Relaxed structures from a DFT study of an adlayer of IrCp on Ir(211)

They can include metastable forms and reference structures, such as a clean host or a free molecule. Learned potentials proposed many of the starting structures, and made any amorphous part.

A slab (C5H5Ir121), relaxed in rev-vdW-DF2 with the first 60 atoms held:
131
Lattice="13.643 0 0 -2.7286 13.3674 0 0 0 27.5" pbc="T T F"
Ir 6.822 0 6
Ir -0.273 1.337 6
Ir 6.276 2.674 6
Ir -0.819 4.01 6
Ir 5.73 5.347 6
Ir -1.364 6.684 6
Ir 5.184 8.02 6
Ir -1.91 9.357 6
Ir 4.639 10.694 6
Ir -2.456 12.031 6
Ir 2.183 0.446 6.788
Ir 8.732 1.782 6.788
Ir 1.637 3.119 6.788
Ir 8.186 4.456 6.788
Ir 1.091 5.792 6.788
Ir 7.64 7.129 6.788
Ir 0.546 8.466 6.788
Ir 7.094 9.803 6.788
Ir 0 11.139 6.788
Ir 6.549 12.476 6.788
Ir 11.187 0.891 7.575
Ir 4.093 2.228 7.575
Ir 10.642 3.565 7.575
Ir 3.547 4.901 7.575
Ir 10.096 6.238 7.575
Ir 3.002 7.575 7.575
Ir 9.55 8.912 7.575
Ir 2.456 10.248 7.575
Ir 9.004 11.585 7.575
Ir 1.91 12.922 7.575
Ir 0 0 8.363
Ir 6.549 1.337 8.363
Ir -0.546 2.674 8.363
Ir 6.003 4.01 8.363
Ir -1.091 5.347 8.363
Ir 5.457 6.684 8.363
Ir -1.637 8.02 8.363
Ir 4.912 9.357 8.363
Ir -2.183 10.694 8.363
Ir 4.366 12.031 8.363
Ir 9.004 0.446 9.151
Ir 1.91 1.782 9.151
Ir 8.459 3.119 9.151
Ir 1.364 4.456 9.151
Ir 7.913 5.792 9.151
Ir 0.819 7.129 9.151
Ir 7.367 8.466 9.151
Ir 0.273 9.803 9.151
Ir 6.822 11.139 9.151
Ir -0.273 12.476 9.151
Ir 4.366 0.891 9.938
Ir 10.914 2.228 9.938
Ir 3.82 3.565 9.938
Ir 10.369 4.901 9.938
Ir 3.274 6.238 9.938
Ir 9.823 7.575 9.938
Ir 2.729 8.912 9.938
Ir 9.277 10.248 9.938
Ir 2.183 11.585 9.938
Ir 8.732 12.922 9.938
Ir 6.795 0.005 10.709
Ir 13.346 1.33 10.721
Ir 6.249 2.669 10.718
Ir 12.801 4.007 10.72
Ir 5.704 5.341 10.717
Ir 12.254 6.68 10.723
Ir 5.161 8.006 10.708
Ir 11.705 9.354 10.723
Ir 4.609 10.689 10.726
Ir 11.171 12.026 10.716
Ir 2.149 0.436 11.458
Ir 8.695 1.778 11.456
Ir 1.6 3.111 11.459
Ir 8.15 4.449 11.454
Ir 1.057 5.789 11.457
Ir 7.603 7.12 11.456
Ir 0.511 8.46 11.456
Ir 7.046 9.796 11.469
Ir -0.036 11.132 11.457
Ir 6.502 12.466 11.468
Ir 2.445 10.247 12.239
Ir 11.189 0.893 12.258
Ir 4.098 2.232 12.264
Ir 10.647 3.567 12.259
Ir 3.553 4.9 12.263
Ir 10.1 6.239 12.26
Ir 3.006 7.583 12.267
Ir 9.554 8.912 12.261
Ir 8.988 11.582 12.267
Ir 1.916 12.916 12.268
Ir 13.619 0 13.134
Ir 6.545 1.335 13.135
Ir 13.09 2.672 13.144
Ir 5.998 4.01 13.141
Ir 12.536 5.338 13.138
Ir 5.453 6.687 13.134
Ir -1.637 8.022 13.148
Ir 11.455 10.697 13.146
Ir 4.919 9.335 13.167
Ir 4.363 12.056 13.167
Ir 8.996 0.469 13.79
Ir 1.887 1.769 13.781
Ir 8.437 3.12 13.784
Ir 1.338 4.46 13.781
Ir 7.894 5.785 13.784
Ir 0.795 7.123 13.781
Ir 7.371 8.443 13.789
Ir 0.263 9.801 13.783
Ir 6.795 11.134 13.824
Ir -0.302 12.475 13.781
Ir 4.254 0.874 14.504
Ir 10.817 2.216 14.507
Ir 3.705 3.542 14.503
Ir 10.267 4.882 14.504
Ir 3.166 6.21 14.503
Ir 9.732 7.55 14.506
Ir 2.647 8.895 14.516
Ir 9.187 10.224 14.505
Ir 2.098 11.569 14.517
Ir 8.635 12.909 14.505
Ir 4.517 10.67 15.402
H 7.056 11.421 16.809
H 6.205 8.853 17.029
C 6.034 11.103 17.001
C 5.587 9.742 17.135
H 4.91 13.056 17.113
C 4.903 11.97 17.177
C 4.185 9.768 17.417
C 3.76 11.144 17.438
H 3.552 8.9 17.581
H 2.749 11.496 17.625

A slab (C5H5Ir121), relaxed in rev-vdW-DF2 with the first 60 atoms held:
131
Lattice="13.643 0 0 -2.7286 13.3674 0 0 0 27.5" pbc="T T F"
Ir 6.822 0 6
Ir -0.273 1.337 6
Ir 6.276 2.674 6
Ir -0.819 4.01 6
Ir 5.73 5.347 6
Ir -1.364 6.684 6
Ir 5.184 8.02 6
Ir -1.91 9.357 6
Ir 4.639 10.694 6
Ir -2.456 12.031 6
Ir 2.183 0.446 6.788
Ir 8.732 1.782 6.788
Ir 1.637 3.119 6.788
Ir 8.186 4.456 6.788
Ir 1.091 5.792 6.788
Ir 7.64 7.129 6.788
Ir 0.546 8.466 6.788
Ir 7.094 9.803 6.788
Ir 0 11.139 6.788
Ir 6.549 12.476 6.788
Ir 11.187 0.891 7.575
Ir 4.093 2.228 7.575
Ir 10.642 3.565 7.575
Ir 3.547 4.901 7.575
Ir 10.096 6.238 7.575
Ir 3.002 7.575 7.575
Ir 9.55 8.912 7.575
Ir 2.456 10.248 7.575
Ir 9.004 11.585 7.575
Ir 1.91 12.922 7.575
Ir 0 0 8.363
Ir 6.549 1.337 8.363
Ir -0.546 2.674 8.363
Ir 6.003 4.01 8.363
Ir -1.091 5.347 8.363
Ir 5.457 6.684 8.363
Ir -1.637 8.02 8.363
Ir 4.912 9.357 8.363
Ir -2.183 10.694 8.363
Ir 4.366 12.031 8.363
Ir 9.004 0.446 9.151
Ir 1.91 1.782 9.151
Ir 8.459 3.119 9.151
Ir 1.364 4.456 9.151
Ir 7.913 5.792 9.151
Ir 0.819 7.129 9.151
Ir 7.367 8.466 9.151
Ir 0.273 9.803 9.151
Ir 6.822 11.139 9.151
Ir -0.273 12.476 9.151
Ir 4.366 0.891 9.938
Ir 10.914 2.228 9.938
Ir 3.82 3.565 9.938
Ir 10.369 4.901 9.938
Ir 3.274 6.238 9.938
Ir 9.823 7.575 9.938
Ir 2.729 8.912 9.938
Ir 9.277 10.248 9.938
Ir 2.183 11.585 9.938
Ir 8.732 12.922 9.938
Ir 6.795 0.005 10.709
Ir 13.345 1.33 10.721
Ir 6.249 2.669 10.718
Ir 12.801 4.007 10.721
Ir 5.704 5.341 10.717
Ir 12.254 6.68 10.723
Ir 5.161 8.006 10.708
Ir 11.705 9.354 10.723
Ir 4.609 10.689 10.726
Ir 11.17 12.026 10.716
Ir 2.149 0.436 11.458
Ir 8.695 1.778 11.456
Ir 1.6 3.111 11.459
Ir 8.15 4.449 11.454
Ir 1.057 5.79 11.457
Ir 7.602 7.12 11.456
Ir 0.511 8.46 11.456
Ir 7.046 9.796 11.469
Ir -0.036 11.132 11.457
Ir 6.502 12.465 11.469
Ir 2.445 10.247 12.239
Ir 11.189 0.893 12.259
Ir 4.098 2.233 12.264
Ir 10.646 3.567 12.259
Ir 3.553 4.9 12.263
Ir 10.1 6.239 12.26
Ir 3.005 7.583 12.268
Ir 9.554 8.912 12.26
Ir 8.988 11.582 12.267
Ir 1.916 12.917 12.267
Ir 13.619 0 13.134
Ir 6.545 1.335 13.135
Ir 13.09 2.672 13.144
Ir 5.998 4.01 13.141
Ir 12.536 5.339 13.138
Ir 5.453 6.686 13.134
Ir -1.637 8.023 13.148
Ir 11.455 10.697 13.146
Ir 4.919 9.334 13.168
Ir 4.363 12.056 13.166
Ir 8.996 0.469 13.791
Ir 1.887 1.769 13.781
Ir 8.437 3.12 13.784
Ir 1.338 4.46 13.781
Ir 7.894 5.785 13.784
Ir 0.794 7.123 13.781
Ir 7.371 8.443 13.789
Ir 0.263 9.801 13.783
Ir 6.795 11.133 13.825
Ir -0.302 12.475 13.78
Ir 4.254 0.874 14.503
Ir 10.817 2.216 14.507
Ir 3.705 3.542 14.503
Ir 10.267 4.882 14.504
Ir 3.167 6.21 14.503
Ir 9.732 7.549 14.506
Ir 2.646 8.896 14.516
Ir 9.188 10.223 14.505
Ir 2.098 11.57 14.517
Ir 8.634 12.908 14.506
Ir 4.517 10.671 15.401
H 7.133 11.075 16.809
C 6.075 10.921 17
H 5.261 13.025 17.043
H 5.9 8.673 17.097
C 5.086 11.956 17.141
C 5.427 9.649 17.169
C 4.041 9.9 17.434
C 3.832 11.326 17.42
H 3.28 9.146 17.618
H 2.886 11.835 17.589

A slab (C10H10Ir122), relaxed in rev-vdW-DF2 with the first 60 atoms held:
142
Lattice="13.643 0 0 -2.7286 13.3674 0 0 0 27.5" pbc="T T F"
Ir 6.822 0 6
Ir -0.273 1.337 6
Ir 6.276 2.674 6
Ir -0.819 4.01 6
Ir 5.73 5.347 6
Ir -1.364 6.684 6
Ir 5.184 8.02 6
Ir -1.91 9.357 6
Ir 4.639 10.694 6
Ir -2.456 12.031 6
Ir 2.183 0.446 6.788
Ir 8.732 1.782 6.788
Ir 1.637 3.119 6.788
Ir 8.186 4.456 6.788
Ir 1.091 5.792 6.788
Ir 7.64 7.129 6.788
Ir 0.546 8.466 6.788
Ir 7.094 9.803 6.788
Ir 0 11.139 6.788
Ir 6.549 12.476 6.788
Ir 11.187 0.891 7.575
Ir 4.093 2.228 7.575
Ir 10.642 3.565 7.575
Ir 3.547 4.901 7.575
Ir 10.096 6.238 7.575
Ir 3.002 7.575 7.575
Ir 9.55 8.912 7.575
Ir 2.456 10.248 7.575
Ir 9.004 11.585 7.575
Ir 1.91 12.922 7.575
Ir 0 0 8.363
Ir 6.549 1.337 8.363
Ir -0.546 2.674 8.363
Ir 6.003 4.01 8.363
Ir -1.091 5.347 8.363
Ir 5.457 6.684 8.363
Ir -1.637 8.02 8.363
Ir 4.912 9.357 8.363
Ir -2.183 10.694 8.363
Ir 4.366 12.031 8.363
Ir 9.004 0.446 9.151
Ir 1.91 1.782 9.151
Ir 8.459 3.119 9.151
Ir 1.364 4.456 9.151
Ir 7.913 5.792 9.151
Ir 0.819 7.129 9.151
Ir 7.367 8.466 9.151
Ir 0.273 9.803 9.151
Ir 6.822 11.139 9.151
Ir -0.273 12.476 9.151
Ir 4.366 0.891 9.938
Ir 10.914 2.228 9.938
Ir 3.82 3.565 9.938
Ir 10.369 4.901 9.938
Ir 3.274 6.238 9.938
Ir 9.823 7.575 9.938
Ir 2.729 8.912 9.938
Ir 9.277 10.248 9.938
Ir 2.183 11.585 9.938
Ir 8.732 12.922 9.938
Ir 13.345 1.332 10.719
Ir 6.253 2.66 10.709
Ir 12.799 3.997 10.71
Ir 5.698 5.343 10.726
Ir 12.258 6.679 10.72
Ir 5.165 8.026 10.703
Ir 11.707 9.36 10.708
Ir 4.613 10.688 10.717
Ir 11.163 12.027 10.717
Ir 4.069 13.363 10.716
Ir 2.149 0.442 11.457
Ir 8.697 1.776 11.459
Ir 1.601 3.11 11.458
Ir 8.14 4.448 11.469
Ir 1.044 5.785 11.472
Ir 7.593 7.12 11.47
Ir 0.501 8.454 11.471
Ir 7.06 9.796 11.46
Ir -0.037 11.135 11.46
Ir 6.513 12.469 11.458
Ir 3.536 4.899 12.237
Ir 10.064 6.233 12.245
Ir 11.194 0.89 12.261
Ir 4.097 2.236 12.266
Ir 10.647 3.572 12.267
Ir 2.99 7.565 12.274
Ir 9.555 8.906 12.265
Ir 2.459 10.254 12.26
Ir 9.011 11.59 12.261
Ir 1.918 12.923 12.26
Ir 6.537 1.331 13.128
Ir -0.542 2.678 13.139
Ir 4.894 9.354 13.122
Ir 11.458 10.69 13.135
Ir 4.362 12.029 13.141
Ir 10.902 13.358 13.136
Ir 6.02 3.988 13.169
Ir -1.08 5.329 13.164
Ir 5.459 6.709 13.169
Ir 11.991 8.042 13.153
Ir 8.983 0.444 13.785
Ir 1.889 1.773 13.786
Ir 8.462 3.093 13.79
Ir 1.379 4.433 13.792
Ir 7.898 5.788 13.817
Ir 0.791 7.126 13.822
Ir 7.353 8.491 13.791
Ir 0.265 9.817 13.79
Ir 6.801 11.133 13.785
Ir -0.297 12.484 13.785
Ir 4.263 0.865 14.504
Ir 10.823 2.196 14.507
Ir 3.752 3.545 14.519
Ir 10.303 4.883 14.518
Ir 3.206 6.221 14.517
Ir 9.746 7.566 14.52
Ir 2.63 8.906 14.507
Ir 9.176 10.24 14.508
Ir 2.08 11.572 14.507
Ir 8.625 12.901 14.504
Ir 5.613 5.318 15.407
Ir 12.163 6.666 15.401
H 8.247 5.818 16.74
H 1.118 7.287 16.756
H 7.127 3.362 17.032
H 0.109 4.779 17.035
C 7.203 5.617 16.968
C 0.084 7.036 16.974
C 6.614 4.316 17.136
C -0.446 5.709 17.138
C 6.175 6.607 17.147
H 6.298 7.683 17.051
C -0.989 7.977 17.146
H -0.913 9.059 17.055
C 5.228 4.502 17.443
C 11.802 5.831 17.436
C 4.957 5.917 17.45
C 11.466 7.232 17.439
H 4.507 3.711 17.632
H 11.119 5.006 17.622
H 3.995 6.383 17.646
H 10.484 7.658 17.63

A slab (C10H10Ir122), relaxed in rev-vdW-DF2 with the first 60 atoms held:
142
Lattice="13.643 0 0 -2.7286 13.3674 0 0 0 27.5" pbc="T T F"
Ir 6.822 0 6
Ir -0.273 1.337 6
Ir 6.276 2.674 6
Ir -0.819 4.01 6
Ir 5.73 5.347 6
Ir -1.364 6.684 6
Ir 5.184 8.02 6
Ir -1.91 9.357 6
Ir 4.639 10.694 6
Ir -2.456 12.031 6
Ir 2.183 0.446 6.788
Ir 8.732 1.782 6.788
Ir 1.637 3.119 6.788
Ir 8.186 4.456 6.788
Ir 1.091 5.792 6.788
Ir 7.64 7.129 6.788
Ir 0.546 8.466 6.788
Ir 7.094 9.803 6.788
Ir 0 11.139 6.788
Ir 6.549 12.476 6.788
Ir 11.187 0.891 7.575
Ir 4.093 2.228 7.575
Ir 10.642 3.565 7.575
Ir 3.547 4.901 7.575
Ir 10.096 6.238 7.575
Ir 3.002 7.575 7.575
Ir 9.55 8.912 7.575
Ir 2.456 10.248 7.575
Ir 9.004 11.585 7.575
Ir 1.91 12.922 7.575
Ir 0 0 8.363
Ir 6.549 1.337 8.363
Ir -0.546 2.674 8.363
Ir 6.003 4.01 8.363
Ir -1.091 5.347 8.363
Ir 5.457 6.684 8.363
Ir -1.637 8.02 8.363
Ir 4.912 9.357 8.363
Ir -2.183 10.694 8.363
Ir 4.366 12.031 8.363
Ir 9.004 0.446 9.151
Ir 1.91 1.782 9.151
Ir 8.459 3.119 9.151
Ir 1.364 4.456 9.151
Ir 7.913 5.792 9.151
Ir 0.819 7.129 9.151
Ir 7.367 8.466 9.151
Ir 0.273 9.803 9.151
Ir 6.822 11.139 9.151
Ir -0.273 12.476 9.151
Ir 4.366 0.891 9.938
Ir 10.914 2.228 9.938
Ir 3.82 3.565 9.938
Ir 10.369 4.901 9.938
Ir 3.274 6.238 9.938
Ir 9.823 7.575 9.938
Ir 2.729 8.912 9.938
Ir 9.277 10.248 9.938
Ir 2.183 11.585 9.938
Ir 8.732 12.922 9.938
Ir 6.802 0.005 10.704
Ir 13.344 1.34 10.708
Ir 6.25 2.667 10.717
Ir 12.8 4.007 10.717
Ir 5.707 5.342 10.716
Ir 12.254 6.679 10.719
Ir 5.161 8.007 10.709
Ir 11.707 9.344 10.71
Ir 4.607 10.69 10.726
Ir 11.166 12.026 10.72
Ir 2.139 0.433 11.471
Ir 8.697 1.776 11.46
Ir 1.6 3.115 11.46
Ir 8.15 4.448 11.458
Ir 1.058 5.789 11.457
Ir 7.605 7.123 11.459
Ir 0.51 8.456 11.458
Ir 7.048 9.796 11.469
Ir -0.047 11.132 11.472
Ir 6.502 12.467 11.469
Ir 2.445 10.246 12.237
Ir 8.972 11.58 12.245
Ir 11.192 0.886 12.264
Ir 4.096 2.233 12.26
Ir 10.648 3.57 12.261
Ir 3.555 4.902 12.26
Ir 10.103 6.237 12.261
Ir 3.006 7.583 12.265
Ir 9.555 8.92 12.267
Ir 1.899 12.912 12.274
Ir 6.531 1.334 13.123
Ir 13.095 2.67 13.134
Ir 5.999 4.008 13.141
Ir 12.539 5.337 13.136
Ir 5.446 6.678 13.128
Ir -1.633 8.025 13.139
Ir 13.628 0.021 13.152
Ir 4.929 9.335 13.169
Ir -2.172 10.675 13.164
Ir 4.368 12.056 13.17
Ir 8.991 0.471 13.791
Ir 1.902 1.797 13.79
Ir 8.438 3.113 13.785
Ir 1.34 4.463 13.785
Ir 7.891 5.791 13.785
Ir 0.798 7.119 13.786
Ir 7.371 8.441 13.791
Ir 0.288 9.78 13.792
Ir 6.807 11.136 13.817
Ir -0.3 12.473 13.822
Ir 4.266 0.885 14.507
Ir 10.813 2.22 14.508
Ir 3.717 3.552 14.507
Ir 10.262 4.881 14.504
Ir 3.172 6.212 14.504
Ir 9.732 7.543 14.507
Ir 2.661 8.892 14.519
Ir 9.21 10.23 14.518
Ir 2.115 11.567 14.517
Ir 8.656 12.914 14.52
Ir 4.522 10.665 15.407
Ir 11.071 12.013 15.401
H 7.117 11.334 16.739
H 0.062 12.462 16.754
H 0.895 1.016 17.022
H 6.182 8.797 16.996
C 6.092 11.053 16.968
C -0.989 12.291 16.974
C 5.601 9.709 17.119
H -1.132 10.04 17.069
H 5.038 13.046 17.088
C -1.99 13.312 17.129
C -1.616 11.01 17.154
C 4.996 11.962 17.165
C 4.207 9.787 17.434
C 10.643 11.242 17.444
C 10.413 12.664 17.431
C 3.832 11.177 17.459
H 3.547 8.941 17.612
H 9.9 10.472 17.64
H 9.465 13.164 17.612
H 2.839 11.567 17.665

A slab (C10H10Ir122), relaxed in rev-vdW-DF2 with the first 60 atoms held:
142
Lattice="13.643 0 0 -2.7286 13.3674 0 0 0 27.5" pbc="T T F"
Ir 6.822 0 6
Ir -0.273 1.337 6
Ir 6.276 2.674 6
Ir -0.819 4.01 6
Ir 5.73 5.347 6
Ir -1.364 6.684 6
Ir 5.184 8.02 6
Ir -1.91 9.357 6
Ir 4.639 10.694 6
Ir -2.456 12.031 6
Ir 2.183 0.446 6.788
Ir 8.732 1.782 6.788
Ir 1.637 3.119 6.788
Ir 8.186 4.456 6.788
Ir 1.091 5.792 6.788
Ir 7.64 7.129 6.788
Ir 0.546 8.466 6.788
Ir 7.094 9.803 6.788
Ir 0 11.139 6.788
Ir 6.549 12.476 6.788
Ir 11.187 0.891 7.575
Ir 4.093 2.228 7.575
Ir 10.642 3.565 7.575
Ir 3.547 4.901 7.575
Ir 10.096 6.238 7.575
Ir 3.002 7.575 7.575
Ir 9.55 8.912 7.575
Ir 2.456 10.248 7.575
Ir 9.004 11.585 7.575
Ir 1.91 12.922 7.575
Ir 0 0 8.363
Ir 6.549 1.337 8.363
Ir -0.546 2.674 8.363
Ir 6.003 4.01 8.363
Ir -1.091 5.347 8.363
Ir 5.457 6.684 8.363
Ir -1.637 8.02 8.363
Ir 4.912 9.357 8.363
Ir -2.183 10.694 8.363
Ir 4.366 12.031 8.363
Ir 9.004 0.446 9.151
Ir 1.91 1.782 9.151
Ir 8.459 3.119 9.151
Ir 1.364 4.456 9.151
Ir 7.913 5.792 9.151
Ir 0.819 7.129 9.151
Ir 7.367 8.466 9.151
Ir 0.273 9.803 9.151
Ir 6.822 11.139 9.151
Ir -0.273 12.476 9.151
Ir 4.366 0.891 9.938
Ir 10.914 2.228 9.938
Ir 3.82 3.565 9.938
Ir 10.369 4.901 9.938
Ir 3.274 6.238 9.938
Ir 9.823 7.575 9.938
Ir 2.729 8.912 9.938
Ir 9.277 10.248 9.938
Ir 2.183 11.585 9.938
Ir 8.732 12.922 9.938
Ir 6.802 0.005 10.704
Ir 13.344 1.34 10.708
Ir 6.25 2.667 10.717
Ir 12.8 4.007 10.717
Ir 5.707 5.342 10.716
Ir 12.254 6.679 10.719
Ir 5.161 8.007 10.709
Ir 11.707 9.344 10.71
Ir 4.607 10.69 10.726
Ir 11.166 12.026 10.72
Ir 2.139 0.433 11.471
Ir 8.697 1.776 11.46
Ir 1.6 3.115 11.46
Ir 8.15 4.448 11.458
Ir 1.058 5.789 11.457
Ir 7.605 7.123 11.459
Ir 0.51 8.456 11.458
Ir 7.048 9.796 11.469
Ir -0.047 11.132 11.472
Ir 6.502 12.467 11.469
Ir 2.445 10.246 12.237
Ir 8.972 11.579 12.245
Ir 11.192 0.886 12.265
Ir 4.096 2.233 12.26
Ir 10.648 3.57 12.261
Ir 3.555 4.902 12.26
Ir 10.103 6.237 12.261
Ir 3.006 7.583 12.265
Ir 9.555 8.919 12.267
Ir 1.899 12.912 12.274
Ir 6.531 1.334 13.123
Ir 13.095 2.67 13.135
Ir 6 4.008 13.141
Ir 12.539 5.337 13.136
Ir 5.446 6.678 13.128
Ir -1.633 8.025 13.139
Ir 13.628 0.021 13.153
Ir 4.929 9.335 13.169
Ir -2.172 10.675 13.164
Ir 4.368 12.056 13.17
Ir 8.991 0.471 13.791
Ir 1.902 1.797 13.791
Ir 8.438 3.113 13.785
Ir 1.34 4.463 13.785
Ir 7.891 5.791 13.785
Ir 0.798 7.119 13.786
Ir 7.371 8.441 13.79
Ir 0.288 9.78 13.792
Ir 6.807 11.136 13.817
Ir -0.3 12.473 13.822
Ir 4.267 0.885 14.507
Ir 10.813 2.22 14.508
Ir 3.717 3.552 14.507
Ir 10.262 4.881 14.504
Ir 3.172 6.212 14.504
Ir 9.732 7.543 14.507
Ir 2.661 8.892 14.519
Ir 9.21 10.23 14.518
Ir 2.114 11.567 14.517
Ir 8.656 12.914 14.52
Ir 4.522 10.664 15.407
Ir 11.072 12.012 15.401
H 7.099 11.392 16.743
H 0.035 12.605 16.755
H 6.234 8.83 16.983
H -1.002 10.107 17.033
C 6.082 11.082 16.971
C -1.003 12.365 16.973
H 0.751 1.031 17.056
C 5.628 9.724 17.113
C -1.547 11.043 17.136
H 4.975 13.045 17.105
C -2.065 13.318 17.146
C 4.963 11.959 17.174
C 4.233 9.761 17.429
C 10.702 11.181 17.436
C 10.382 12.586 17.44
C 3.82 11.141 17.462
H 3.596 8.897 17.601
H 10.011 10.363 17.621
H 9.405 13.022 17.633
H 2.817 11.501 17.671

A slab (C10H10Ir122), relaxed in rev-vdW-DF2 with the first 60 atoms held:
142
Lattice="13.643 0 0 -2.7286 13.3674 0 0 0 27.5" pbc="T T F"
Ir 6.822 0 6
Ir -0.273 1.337 6
Ir 6.276 2.674 6
Ir -0.819 4.01 6
Ir 5.73 5.347 6
Ir -1.364 6.684 6
Ir 5.184 8.02 6
Ir -1.91 9.357 6
Ir 4.639 10.694 6
Ir -2.456 12.031 6
Ir 2.183 0.446 6.788
Ir 8.732 1.782 6.788
Ir 1.637 3.119 6.788
Ir 8.186 4.456 6.788
Ir 1.091 5.792 6.788
Ir 7.64 7.129 6.788
Ir 0.546 8.466 6.788
Ir 7.094 9.803 6.788
Ir 0 11.139 6.788
Ir 6.549 12.476 6.788
Ir 11.187 0.891 7.575
Ir 4.093 2.228 7.575
Ir 10.642 3.565 7.575
Ir 3.547 4.901 7.575
Ir 10.096 6.238 7.575
Ir 3.002 7.575 7.575
Ir 9.55 8.912 7.575
Ir 2.456 10.248 7.575
Ir 9.004 11.585 7.575
Ir 1.91 12.922 7.575
Ir 0 0 8.363
Ir 6.549 1.337 8.363
Ir -0.546 2.674 8.363
Ir 6.003 4.01 8.363
Ir -1.091 5.347 8.363
Ir 5.457 6.684 8.363
Ir -1.637 8.02 8.363
Ir 4.912 9.357 8.363
Ir -2.183 10.694 8.363
Ir 4.366 12.031 8.363
Ir 9.004 0.446 9.151
Ir 1.91 1.782 9.151
Ir 8.459 3.119 9.151
Ir 1.364 4.456 9.151
Ir 7.913 5.792 9.151
Ir 0.819 7.129 9.151
Ir 7.367 8.466 9.151
Ir 0.273 9.803 9.151
Ir 6.822 11.139 9.151
Ir -0.273 12.476 9.151
Ir 4.366 0.891 9.938
Ir 10.914 2.228 9.938
Ir 3.82 3.565 9.938
Ir 10.369 4.901 9.938
Ir 3.274 6.238 9.938
Ir 9.823 7.575 9.938
Ir 2.729 8.912 9.938
Ir 9.277 10.248 9.938
Ir 2.183 11.585 9.938
Ir 8.732 12.922 9.938
Ir 13.347 1.323 10.71
Ir 6.25 2.66 10.709
Ir 12.793 4.006 10.726
Ir 5.709 5.343 10.72
Ir 12.26 6.689 10.703
Ir 5.158 8.023 10.709
Ir 11.707 9.351 10.717
Ir 4.614 10.691 10.717
Ir 11.164 12.026 10.716
Ir 4.068 13.363 10.719
Ir 2.148 0.439 11.459
Ir 8.696 1.773 11.458
Ir 1.591 3.111 11.469
Ir 8.138 4.449 11.472
Ir 1.045 5.783 11.47
Ir 7.596 7.117 11.47
Ir 0.511 8.459 11.46
Ir 7.057 9.799 11.46
Ir -0.036 11.132 11.458
Ir 6.515 12.473 11.457
Ir 10.631 3.562 12.237
Ir 3.515 4.896 12.245
Ir 11.192 0.899 12.266
Ir 4.098 2.235 12.266
Ir 10.084 6.229 12.273
Ir 3.006 7.569 12.265
Ir 9.554 8.917 12.259
Ir 2.462 10.254 12.261
Ir 9.012 11.586 12.26
Ir 1.917 12.921 12.261
Ir 6.553 1.341 13.138
Ir 11.988 8.018 13.122
Ir 4.909 9.353 13.135
Ir 11.457 10.692 13.141
Ir 4.353 12.021 13.136
Ir 10.903 13.362 13.128
Ir -0.529 2.651 13.17
Ir 6.015 3.992 13.163
Ir -1.089 5.372 13.169
Ir 5.442 6.705 13.153
Ir 8.984 0.436 13.786
Ir 1.914 1.756 13.79
Ir 8.473 3.097 13.792
Ir 1.35 4.451 13.817
Ir 7.885 5.79 13.822
Ir 0.805 7.154 13.791
Ir 7.359 8.481 13.79
Ir 0.253 9.796 13.786
Ir 6.797 11.147 13.785
Ir -0.294 12.475 13.786
Ir 4.274 0.86 14.507
Ir 10.847 2.209 14.519
Ir 3.754 3.546 14.517
Ir 10.3 4.885 14.517
Ir 3.197 6.229 14.521
Ir 9.724 7.569 14.507
Ir 2.627 8.903 14.508
Ir 9.174 10.236 14.506
Ir 2.076 11.564 14.504
Ir 8.629 12.896 14.504
Ir 12.707 3.983 15.407
Ir 5.614 5.328 15.401
H 1.724 4.315 16.739
H 8.19 6.042 16.756
H 7.287 3.492 17.011
C 0.668 4.196 16.968
C 7.167 5.747 16.974
H -0.083 6.325 17.008
H 0.426 1.955 17.076
C 6.693 4.396 17.126
C -0.286 5.263 17.125
H 6.086 7.724 17.078
C -0.015 2.946 17.158
C 6.057 6.64 17.157
C 5.296 4.456 17.43
C 12.092 4.673 17.438
C 4.902 5.842 17.445
C 12.257 3.243 17.454
H 4.649 3.601 17.608
H 11.167 5.215 17.62
H 3.903 6.224 17.643
H 11.479 2.511 17.654
